Relaxed structures: Pnma SrRuO3(010) on Imma SiB3(110)

3 cells of SrRuO3(010) on 2 of SiB3(110), with [10-1] along [1-11]; the film is strained by +4.6% and −3.4% in the plane and −0.7% along its normal. The learned potential PET-MAD placed the film on the substrate, for up to three pairs of terminations. DFT then relaxed up to 6 Å on each side of the interface, with the rest of the substrate held and the rest of the film rigid, and the same atoms of each slab alone.

The interface (168 B, 54 O, 18 Ru, 56 Si and 18 Sr atoms), relaxed in r2SCAN+rVV10:
314
Lattice="3.0998 7.5344 0 -9.2995 7.5344 0 0 0 48" pbc="T T F"
B -6.198 9.463 6.708
B 0.001 9.463 6.708
B -6.984 8.062 6.942
B -5.364 8.089 6.936
B -0.784 8.062 6.942
B 0.835 8.089 6.936
Si 0.012 3.077 7.274
Si -3.088 10.611 7.274
B -1.625 2.044 7.54
B -4.725 9.579 7.54
B -7.658 9.529 7.572
B -1.458 9.529 7.572
B -3.079 2.974 8.081
B -6.159 7.028 8.058
B 0.041 7.028 8.058
B -6.179 10.509 8.081
Si -3.481 4.936 8.153
Si -5.786 5.079 8.243
Si 0.414 5.079 8.243
Si -6.581 12.47 8.153
B -4.708 8.004 8.522
B 1.492 8.004 8.522
B -7.592 7.958 8.554
B -1.392 7.958 8.554
Si -3.047 7.031 8.996
Si -6.146 14.565 8.996
B -2.102 2.023 9.274
B -7.148 9.528 9.302
B -0.948 9.528 9.302
B -5.202 9.558 9.274
B -6.15 8.051 9.585
B 0.049 8.051 9.585
B 0.035 4.181 10.053
B -3.065 11.715 10.053
B -0.953 2.708 10.36
B 0.981 2.669 10.385
B -4.053 10.243 10.36
B -2.119 10.204 10.385
Si -3.092 5.145 10.571
Si -6.192 12.679 10.571
B -4.777 4.216 11.129
B 1.422 4.216 11.129
B -1.384 4.279 11.072
B -4.484 11.814 11.072
Si -5.791 7.19 11.422
Si 0.409 7.19 11.422
B -0.013 1.797 11.595
B -6.178 5.193 11.576
B 0.021 5.193 11.576
B -3.113 9.331 11.595
Si -3.476 7.328 11.703
Si 2.724 7.328 11.703
B -1.419 2.771 12.066
B -7.912 10.252 12.102
B -4.519 10.306 12.066
B -1.712 10.252 12.102
Si -6.215 9.415 12.659
Si -0.016 9.415 12.659
B -5.237 4.289 12.813
B -0.963 4.322 12.791
B 0.963 4.289 12.813
B -4.062 11.857 12.791
B -0.016 2.831 13.139
B -3.116 10.366 13.139
B -3.116 6.473 13.505
B -6.215 14.008 13.505
B -2.137 5.015 13.832
B -5.237 12.55 13.832
B -4.062 4.982 13.854
B -7.162 12.517 13.854
Si -6.215 7.424 13.985
Si -0.016 7.424 13.985
B -7.912 6.587 14.543
B -1.712 6.587 14.543
B -4.519 6.533 14.579
B 1.681 6.533 14.579
Si -0.394 1.958 14.934
Si -3.494 9.492 14.934
B -3.116 7.5 15.047
B 3.084 7.5 15.047
B -3.084 4.119 15.073
B -6.184 11.654 15.073
Si -5.806 9.661 15.187
Si 0.394 9.661 15.187
B -1.681 5.086 15.542
B -4.781 12.621 15.542
B -4.488 5.032 15.578
B 1.712 5.032 15.578
Si 0.016 4.195 16.135
Si -3.084 11.73 16.135
B -4.062 6.604 16.289
B -2.137 6.637 16.267
B 2.137 6.604 16.289
B -5.237 14.171 16.267
B -3.084 5.146 16.615
B -6.184 12.68 16.615
B -6.184 8.788 16.982
B 0.016 8.788 16.982
B -7.162 7.33 17.308
B -5.237 7.297 17.33
B -0.963 7.33 17.308
B 0.963 7.297 17.33
Si 0.016 2.204 17.461
Si -3.084 9.739 17.461
B -7.587 8.902 18.018
B -1.388 8.902 18.018
B -4.781 8.848 18.055
B 1.419 8.848 18.055
Si -2.706 4.273 18.41
Si -5.806 11.807 18.41
B -6.215 6.434 18.549
B -0.016 6.434 18.549
B -6.184 9.815 18.523
B 0.016 9.815 18.523
Si -0.394 4.442 18.663
Si -3.494 11.976 18.663
B -7.619 7.401 19.018
B -1.419 7.401 19.018
B -4.812 7.347 19.054
B 1.388 7.347 19.054
Si -3.116 6.51 19.611
Si -6.215 14.044 19.611
B -7.162 8.952 19.743
B -0.963 8.952 19.743
B -5.237 8.919 19.765
B 0.963 8.919 19.765
B -6.215 7.461 20.091
B -0.016 7.461 20.091
B -0.016 3.568 20.457
B -3.116 11.103 20.457
B -0.963 2.077 20.806
B -8.337 9.645 20.784
B -4.062 9.612 20.806
B -2.137 9.645 20.784
Si -3.116 4.519 20.937
Si -6.215 12.053 20.937
B -1.419 3.628 21.53
B 1.388 3.682 21.494
B -4.519 11.163 21.53
B -1.712 11.217 21.494
Si -6.594 6.588 21.886
Si -0.394 6.588 21.886
B 0.016 1.214 22.025
B -0.016 4.595 21.999
B -3.084 8.749 22.025
B -3.116 12.13 21.999
Si -2.706 6.756 22.139
Si -5.806 14.291 22.139
B -1.388 2.127 22.53
B -7.881 9.716 22.494
B -4.488 9.662 22.53
B -1.681 9.716 22.494
Si -6.184 8.825 23.087
Si 0.016 8.825 23.087
B -0.963 3.699 23.241
B 0.963 3.732 23.219
B -4.062 11.233 23.241
B -2.137 11.267 23.219
B 0.016 2.241 23.567
B -3.084 9.776 23.567
B -3.084 5.883 23.933
B -6.184 13.418 23.933
B -4.062 4.425 24.259
B -2.137 4.392 24.282
B -5.237 11.927 24.282
B -7.162 11.96 24.259
Si -6.184 6.834 24.413
Si 0.016 6.834 24.413
B -4.488 5.997 24.97
B -1.689 5.954 25.005
B 1.712 5.997 24.97
B -4.777 13.458 25.024
Si 0.387 1.351 25.37
Si -2.759 8.936 25.356
B -3.124 3.55 25.52
B -3.094 6.94 25.451
B -6.226 11.057 25.495
B -6.172 14.427 25.478
Si -0.441 9.106 25.641
Si -6.61 9.071 25.668
B -4.529 4.507 25.974
B -1.734 4.469 26.027
B 1.673 4.493 25.963
B -4.812 11.941 26.026
Si -3.097 11.039 26.527
Si -0.03 3.655 26.596
B 2.16 6.034 26.694
B -4.073 6.082 26.665
B -2.158 6.068 26.707
B -5.247 13.519 26.737
B -6.243 12.02 27.049
B -3.141 4.597 27.081
B -0.013 8.281 27.449
B -6.268 8.228 27.502
B -5.24 6.788 27.685
B -0.963 6.775 27.734
B 0.968 6.776 27.696
B -7.182 6.67 27.806
Si 0.074 1.617 27.88
B 1.465 8.33 28.343
Si -3.078 9.255 28.263
B -4.81 8.335 28.498
B -7.632 8.188 28.666
B -1.338 8.286 28.669
B 0.059 5.766 28.771
B -6.099 5.775 28.886
Si -6.598 11.19 28.92
Si -3.442 3.725 28.979
B 0.103 9.274 29
Si -2.639 11.342 29.042
B -6.241 9.181 29.106
Si 0.349 3.771 29.159
B -4.673 6.794 29.293
B -1.321 6.695 29.402
B 1.498 6.783 29.38
B -7.52 6.586 29.544
Si -3.035 6.055 30.008
B 1.371 8.546 30.032
Si -6.27 13.22 29.971
B -5.228 8.206 30.194
B -0.522 8.148 30.328
B -0.108 6.205 30.438
B -5.941 6.574 30.429
B -6.994 8.076 30.352
O -0.929 1.472 31.055
O -4.658 8.838 31.343
Ru -0.477 3.469 31.453
O -2.355 3.656 31.606
Ru -4.028 4.563 31.591
O -3.05 6.502 31.628
Ru -2.69 8.81 31.645
O -6.724 13.501 31.62
O -0.204 5.57 31.663
O -5.74 5.904 31.666
Ru 1.08 7.284 31.679
O -7.435 8.316 31.668
O -0.687 8.49 31.675
Ru -6.204 10.175 31.725
O -4.935 11.602 31.762
Ru -4.712 13.547 31.774
O 1.355 3.36 32.062
O -2.111 10.582 32.064
Sr -5.15 7.345 33.638
O -2.93 8.417 33.643
Sr 0.498 1.217 33.665
O -0.862 3.444 33.728
O -3.927 4.891 33.689
Sr -1.691 6.043 33.684
O 1.38 7.491 33.672
O -5.87 9.821 33.673
Sr -0.037 9.907 33.707
O -4.979 13.624 33.736
Sr -3.681 11.141 33.828
Sr -7.231 12.444 33.848
O -5.918 5.609 35.349
O -0.755 8.08 35.298
O 0.092 5.498 35.423
O -7.153 8.023 35.445
O -7.981 10.611 35.359
O -1.948 10.498 35.49
Ru -0.559 3.551 35.612
Ru -4.176 4.793 35.627
Ru 0.998 7.327 35.633
Ru -2.608 8.577 35.606
Ru -6.24 9.81 35.638
Ru -4.68 13.636 35.649
O -1.184 1.617 35.838
O -3.254 6.624 35.797
O -5.343 11.672 35.794
O -2.43 4.008 35.931
O -4.476 9.051 35.934
O -6.567 14.058 35.966
O -0.284 3.727 37.58
O -4.471 4.705 37.58
Sr -1.566 5.961 37.58
O -7.517 6.238 37.58
Sr -5.149 7.233 37.58
O 0.695 7.216 37.58
Sr -8.799 8.472 37.58
O -2.351 8.749 37.58
O -6.538 9.728 37.58
Sr 0.018 9.744 37.58
Sr -3.633 10.983 37.58
Sr -7.215 12.256 37.58
O -1.127 1.612 39.304
O -2.46 3.978 39.304
O -3.193 6.635 39.304
O -4.527 9 39.304
O -5.26 11.658 39.304
O -6.593 14.023 39.304
Ru -0.562 3.57 39.528
Ru -4.178 4.825 39.528
Ru 0.988 7.337 39.528
Ru -2.629 8.592 39.528
Ru -6.245 9.848 39.528
Ru -4.695 13.615 39.528
O 0.002 5.527 39.752
O -5.897 5.673 39.752
O -7.231 8.039 39.752
O -0.731 8.184 39.752
O -2.064 10.55 39.752
O -7.964 10.696 39.752
Sr 0.442 1.179 41.476
O -0.84 3.412 41.476
O -3.886 4.946 41.476
Sr 1.958 4.929 41.476
Sr -1.625 6.201 41.476
Sr -5.275 7.441 41.476
O 1.281 7.457 41.476
O -2.906 8.435 41.476
O -5.952 9.969 41.476
Sr -0.109 9.952 41.476
Sr -3.691 11.224 41.476
O -4.973 13.458 41.476

The strained slab of Pnma SrRuO3(010) alone (54 O, 18 Ru and 18 Sr atoms), relaxed in r2SCAN+rVV10:
90
Lattice="3.0998 7.5344 0 -9.2995 7.5344 0 0 0 23.04" pbc="T T F"
O -2.376 4.143 6.472
O -4.442 9.166 6.472
O -6.509 14.189 6.472
O -1.354 1.625 6.774
O -3.421 6.648 6.774
O -5.487 11.671 6.774
Ru -0.612 3.517 6.866
Ru -4.147 4.769 6.869
Ru 1.019 7.28 6.869
Ru -2.678 8.54 6.866
Ru -6.213 9.792 6.869
Ru -4.745 13.563 6.866
O 0.204 5.403 6.951
O -7.029 7.915 6.951
O -1.863 10.426 6.951
O -5.999 5.402 7.103
O -0.833 7.913 7.103
O -8.066 10.424 7.103
Sr -1.612 6.061 8.635
Sr -5.21 7.273 8.612
Sr -8.845 8.573 8.635
Sr -0.044 9.785 8.612
Sr -3.679 11.084 8.635
Sr -7.277 12.296 8.612
O -0.997 3.507 8.759
O -3.745 4.761 8.758
O 1.421 7.273 8.758
O -3.063 8.53 8.759
O -5.812 9.784 8.758
O -5.13 13.553 8.759
O -5.923 5.538 10.345
O -0.757 8.049 10.345
O -7.99 10.56 10.345
O 0.068 5.436 10.485
O -7.165 7.948 10.485
O -1.999 10.459 10.485
Ru -0.555 3.499 10.675
Ru -4.189 4.718 10.677
Ru 0.978 7.23 10.677
Ru -2.622 8.522 10.675
Ru -6.255 9.741 10.677
Ru -4.688 13.545 10.675
O -1.185 1.555 10.823
O -3.252 6.578 10.823
O -5.319 11.601 10.823
O -2.429 3.959 11.027
O -4.496 8.982 11.027
O -6.563 14.005 11.027
O -0.296 3.659 12.606
O -4.483 4.637 12.606
Sr -1.577 5.893 12.606
O -7.529 6.17 12.606
O 0.684 7.149 12.606
Sr -5.16 7.165 12.606
Sr -8.81 8.404 12.606
O -2.362 8.682 12.606
O -6.549 9.66 12.606
Sr 0.007 9.677 12.606
Sr -3.644 10.916 12.606
Sr -7.226 12.188 12.606
O -1.138 1.544 14.331
O -2.471 3.91 14.331
O -3.204 6.567 14.331
O -4.538 8.933 14.331
O -5.271 11.59 14.331
O -6.604 13.956 14.331
Ru -0.573 3.502 14.554
Ru -4.19 4.758 14.554
Ru 0.977 7.269 14.554
Ru -2.64 8.525 14.554
Ru -6.256 9.781 14.554
Ru -4.707 13.548 14.554
O -0.009 5.459 14.778
O -5.908 5.605 14.778
O -7.242 7.971 14.778
O -0.742 8.117 14.778
O -2.075 10.482 14.778
O -7.975 10.628 14.778
Sr 0.431 1.111 16.503
O -0.851 3.345 16.503
O -3.897 4.878 16.503
Sr 1.947 4.862 16.503
Sr -1.636 6.134 16.503
Sr -5.286 7.373 16.503
O 1.27 7.389 16.503
O -2.918 8.368 16.503
O -5.963 9.901 16.503
Sr -0.12 9.885 16.503
Sr -3.702 11.157 16.503
O -4.984 13.391 16.503
